Relaxed point defects in KSnCuMgS4 (P31)

Each is one defect in a periodic cell, named by the atoms that it adds and removes. Nearby atoms may have rearranged, and its site needn't be the most stable one. Unless it was free, the lattice is the bulk crystal's, which may come from another functional.

Ni in place of one Cu atom (Cu8K9Mg9NiS36Sn9, charge +1, atomic moments summing to 1.8 μB), loosely relaxed in r2SCAN:
72
Lattice="9.7005 5.6006 0 0 11.2012 0 0 0 15.9238" pbc="T T T"
S 1.486 10.007 0.02
S 7.95 10.002 0.008
Sn 8.804 15.241 0.001
S 1.339 6.24 0.089
S 7.821 6.238 0.091
S 4.575 11.844 0.064
Cu 5.788 6.084 1.213
Cu 2.574 11.689 1.257
Cu 9.025 11.675 1.253
S 1.747 2.572 1.828
S 4.942 8.152 1.787
S 8.201 13.759 1.82
K 1.755 8.049 2.643
K 8.217 8.061 2.646
K 5.012 13.674 2.59
S 0.009 5.386 3.412
S 6.474 5.389 3.375
S 3.292 10.998 3.414
Mg 4.784 9.151 4.035
Mg 8.064 14.859 4.028
Mg 1.558 3.589 4.074
S 0.274 1.896 5.321
Sn 5.084 5.604 5.319
S 3.51 7.425 5.302
Sn 1.775 11.221 5.258
Sn 8.281 11.165 5.331
S 6.771 13.108 5.286
S 3.688 3.593 5.445
S 0.419 9.246 5.397
S 6.833 9.25 5.406
Cu 1.545 7.562 6.559
Cu 7.995 7.589 6.565
Ni 4.834 13.087 6.556
S 6.648 5.801 7.132
S 0.122 5.842 7.152
S 3.328 11.477 7.152
K 1.811 3.114 8.004
K 5.081 8.658 7.992
K 8.386 14.321 8.008
S 1.844 8.529 8.687
S 8.266 8.525 8.705
S 5.047 14.076 8.651
Mg 5.804 5.14 9.367
Mg 2.537 10.733 9.443
Mg 9.017 10.735 9.408
S 1.455 4.925 10.623
S 7.918 4.904 10.619
Sn 2.334 7.166 10.627
Sn 8.781 7.155 10.625
S 4.683 10.477 10.627
Sn 5.57 12.701 10.627
S 1.48 1.319 10.717
S 4.728 6.886 10.706
S 7.96 12.52 10.709
Cu 2.347 3.157 11.871
Cu 5.591 8.716 11.875
Cu 8.82 14.347 11.877
S 4.588 2.858 12.351
S 7.818 8.441 12.421
S 1.349 8.45 12.412
K 6.108 5.661 13.281
K 2.844 11.259 13.29
K 9.328 11.261 13.288
S 1.419 2.896 14.016
S 4.637 8.493 14.007
S 7.879 14.094 14.015
Mg 5.56 13.653 14.637
Mg 8.808 8.05 14.675
Mg 2.332 8.054 14.677
Sn 2.335 4.05 15.922
S 4.717 4.407 15.898
Sn 5.567 9.644 15.908

Ni in place of one Cu atom (Cu8K9Mg9NiS36Sn9, charge +3, atomic moments summing to 3.5 μB), relaxed in r2SCAN:
72
Lattice="9.7005 5.6006 0 0 11.2012 0 0 0 15.9238" pbc="T T T"
Sn 2.329 4.064 0.006
S 1.489 10.009 0.001
Sn 8.802 15.262 0.007
S 7.801 6.248 0.098
S 1.324 6.25 0.095
S 4.562 11.856 0.071
Cu 5.764 6.074 1.235
Cu 2.55 11.676 1.263
Cu 9.003 11.664 1.263
S 1.757 2.573 1.827
S 4.957 8.159 1.787
S 8.214 13.764 1.815
K 5.011 13.677 2.612
K 1.759 8.053 2.655
K 8.227 8.06 2.66
S 0.001 5.391 3.424
S 6.462 5.397 3.386
S 3.275 11.002 3.41
Mg 4.791 9.171 4.046
Mg 8.065 14.867 4.036
Mg 1.568 3.6 4.082
S 0.281 1.894 5.313
Sn 5.065 5.592 5.33
S 3.511 7.431 5.291
Sn 1.777 11.214 5.276
Sn 8.256 11.179 5.333
S 6.763 13.11 5.272
S 0.42 9.242 5.4
S 6.845 9.243 5.411
S 3.69 3.589 5.464
Cu 1.562 7.55 6.57
Cu 8.019 7.571 6.577
Ni 4.846 13.083 6.558
S 0.118 5.849 7.143
S 6.651 5.803 7.125
S 3.341 11.468 7.14
K 1.817 3.112 7.991
K 5.077 8.667 7.975
K 8.368 14.316 7.99
S 1.834 8.502 8.694
S 8.266 8.506 8.701
S 5.036 14.069 8.651
Mg 5.791 5.136 9.354
Mg 2.531 10.73 9.415
Mg 9.007 10.74 9.392
S 1.448 4.91 10.615
S 7.912 4.898 10.613
Sn 2.345 7.146 10.623
Sn 8.792 7.144 10.621
S 4.679 10.476 10.613
Sn 5.57 12.702 10.604
S 1.49 1.318 10.718
S 4.739 6.894 10.709
S 7.963 12.524 10.718
Cu 2.356 3.167 11.871
Cu 5.604 8.741 11.873
Cu 8.833 14.369 11.878
S 4.581 2.838 12.352
S 1.343 8.43 12.413
S 7.811 8.422 12.421
K 6.102 5.658 13.281
K 2.842 11.255 13.287
K 9.324 11.255 13.287
S 1.433 2.909 14.015
S 4.658 8.511 14.006
S 7.897 14.109 14.015
Mg 5.568 13.649 14.637
Mg 2.344 8.047 14.677
Mg 8.817 8.041 14.677
S 4.718 4.41 15.888
Sn 5.565 9.665 15.915
S 7.956 10.003 15.922

Ni in place of one Cu atom (Cu8K9Mg9NiS36Sn9, charge -1, atomic moments summing to 1.7 μB), loosely relaxed in r2SCAN:
72
Lattice="9.7005 5.6006 0 0 11.2012 0 0 0 15.9238" pbc="T T T"
Sn 2.335 4.036 0.012
Sn 5.563 9.634 0.022
S 1.471 10.001 0.001
S 7.951 9.992 0.006
S 1.345 6.239 0.069
S 7.813 6.226 0.08
S 4.567 11.829 0.05
Cu 5.796 6.078 1.257
Cu 2.577 11.642 1.302
Cu 9.044 11.674 1.257
S 8.122 13.722 1.734
S 1.737 2.551 1.807
S 4.965 8.151 1.824
K 8.232 8.03 2.696
K 1.754 8.079 2.656
K 4.939 13.625 2.664
S 0.047 5.379 3.383
S 6.48 5.357 3.385
S 3.23 11.009 3.445
Mg 7.969 14.724 4.016
Mg 1.563 3.588 4.099
Mg 4.762 9.266 4.076
S 0.288 9.027 5.233
S 0.266 1.949 5.292
Sn 5.025 5.626 5.296
S 3.513 7.502 5.31
Sn 8.265 11.223 5.282
S 6.675 13.061 5.291
S 3.658 3.649 5.432
S 6.843 9.269 5.374
Sn 1.784 11.111 5.53
Cu 1.498 7.548 6.506
Cu 8.029 7.601 6.509
Ni 4.855 13.246 6.634
S 0.139 5.78 7.122
S 6.623 5.858 7.105
S 3.718 11.439 7.298
K 1.838 3.019 7.94
K 8.326 14.316 7.903
K 5.119 8.709 7.972
S 5.021 3.01 8.735
S 1.822 8.543 8.665
S 8.272 8.51 8.717
Mg 5.826 5.212 9.353
Mg 9.029 10.738 9.351
Mg 2.654 10.762 9.351
S 1.454 4.922 10.612
S 7.93 4.928 10.612
Sn 2.319 7.177 10.582
Sn 8.82 7.165 10.626
Sn 5.549 12.77 10.597
S 1.51 1.293 10.72
S 4.723 6.926 10.721
S 4.703 10.519 10.729
S 7.952 12.516 10.672
Cu 8.816 14.342 11.837
Cu 2.354 3.149 11.854
Cu 5.6 8.736 11.898
S 4.586 2.849 12.411
S 1.346 8.431 12.411
S 7.826 8.417 12.442
K 6.098 5.651 13.273
K 2.846 11.261 13.294
K 9.318 11.259 13.267
S 1.413 2.907 14.008
S 4.646 8.473 14.033
S 7.876 14.103 13.979
Mg 8.816 8.043 14.693
Mg 2.331 8.051 14.671
Mg 5.573 13.645 14.662
S 4.722 4.4 15.917
Sn 8.792 15.226 15.909

Ni in place of one Cu atom (Cu8K9Mg9NiS36Sn9, atomic moments summing to 1 μB), relaxed in r2SCAN:
72
Lattice="9.7005 5.6006 0 0 11.2012 0 0 0 15.9238" pbc="T T T"
Sn 2.331 4.045 0.003
S 1.482 10.007 0.011
S 7.951 10.005 0.003
Sn 8.799 15.241 0.008
S 1.341 6.242 0.08
S 7.811 6.24 0.081
S 4.574 11.843 0.071
Cu 5.793 6.088 1.243
Cu 2.569 11.687 1.259
Cu 9.034 11.68 1.259
S 1.731 2.564 1.816
S 4.951 8.164 1.805
S 8.194 13.759 1.821
K 4.993 13.663 2.643
K 1.752 8.059 2.661
K 8.226 8.058 2.658
S 0.041 5.382 3.398
S 6.485 5.388 3.389
S 3.26 10.996 3.413
Mg 1.577 3.604 4.078
Mg 4.795 9.204 4.062
Mg 8.024 14.817 4.073
S 0.283 1.89 5.309
Sn 5.027 5.605 5.294
S 3.515 7.489 5.306
Sn 1.804 11.218 5.326
Sn 8.267 11.216 5.3
S 6.728 13.104 5.333
S 3.655 3.626 5.413
S 6.87 9.246 5.378
S 0.404 9.251 5.396
Cu 7.997 7.576 6.545
Cu 1.539 7.574 6.552
Ni 4.813 13.168 6.581
S 0.147 5.822 7.123
S 6.612 5.812 7.108
S 3.404 11.444 7.133
K 1.847 3.09 7.969
K 5.097 8.695 7.964
K 8.34 14.291 7.978
S 1.824 8.53 8.696
S 8.281 8.518 8.696
S 5.028 14.097 8.665
Mg 5.793 5.136 9.342
Mg 9.036 10.74 9.37
Mg 2.573 10.751 9.374
S 1.459 4.917 10.618
S 7.912 4.903 10.609
Sn 8.791 7.149 10.612
Sn 2.334 7.165 10.616
S 4.685 10.491 10.633
Sn 5.562 12.73 10.598
S 1.489 1.304 10.711
S 4.731 6.894 10.696
S 7.961 12.504 10.703
Cu 2.355 3.145 11.861
Cu 5.591 8.72 11.868
Cu 8.815 14.34 11.867
S 4.591 2.838 12.383
S 1.347 8.437 12.417
S 7.819 8.425 12.419
K 6.1 5.652 13.27
K 2.853 11.256 13.28
K 9.33 11.258 13.278
S 1.416 2.899 14.01
S 4.64 8.491 14.01
S 7.878 14.097 14.015
Mg 2.332 8.054 14.674
Mg 8.808 8.05 14.673
Mg 5.562 13.655 14.653
S 4.717 4.407 15.916
Sn 5.565 9.643 15.918
